Relaxed crystal structures

FeCoP3S (P21), relaxed in r2SCAN:
{"group": "P2_1", "cell": {"a": 5.534, "b": 5.511, "c": 5.597, "beta": 113.22}, "sites": [["Co", "2a", 0.2741, 0.003, 0.0376], ["Fe", "2a", 0.7294, 0.9975, 0.4637], ["P", "2a", 0.3313, 0.3748, 0.9243], ["P", "2a", 0.6519, 0.6348, 0.5704], ["P", "2a", 0.1555, 0.6266, 0.1153], ["S", "2a", 0.8393, 0.3796, 0.384]]}

PdPS (C2/c), relaxed in r2SCAN:
{"group": "C2/c", "cell": {"a": 14.854, "b": 5.689, "c": 5.712, "beta": 111.02}, "sites": [["Pd", "8f", 0.1089, 0.2528, 0.2597], ["P", "8f", 0.0792, 0.6308, 0.3539], ["S", "8f", 0.1483, 0.8635, 0.1832]]}

NiPS (C2/c), relaxed in r2SCAN:
{"group": "C2/c", "cell": {"a": 14.078, "b": 5.399, "c": 5.443, "beta": 109.06}, "sites": [["Ni", "8f", 0.112, 0.2491, 0.2421], ["P", "8f", 0.083, 0.6218, 0.3474], ["S", "8f", 0.1474, 0.8749, 0.1448]]}

Ni3P4S2 (P21/c), relaxed in r2SCAN:
{"group": "P2_1/c", "cell": {"a": 9.458, "b": 5.463, "c": 5.5, "beta": 93.98}, "sites": [["Ni", "2a", 0, 0, 0], ["Ni", "4e", 0.3097, 0.0009, 0.8259], ["P", "4e", 0.0363, 0.634, 0.8682], ["P", "4e", 0.2698, 0.6296, 0.9514], ["S", "4e", 0.357, 0.3744, 0.7045]]}

PdPS (Cmc21), relaxed in r2SCAN:
{"group": "Cmc2_1", "cell": {"a": 13.914, "b": 5.725, "c": 5.739}, "sites": [["Pd", "8b", 0.1105, 0.2528, 0.158], ["P", "8b", 0.0823, 0.6294, 0.2813], ["S", "8b", 0.1445, 0.8644, 0.0443]]}
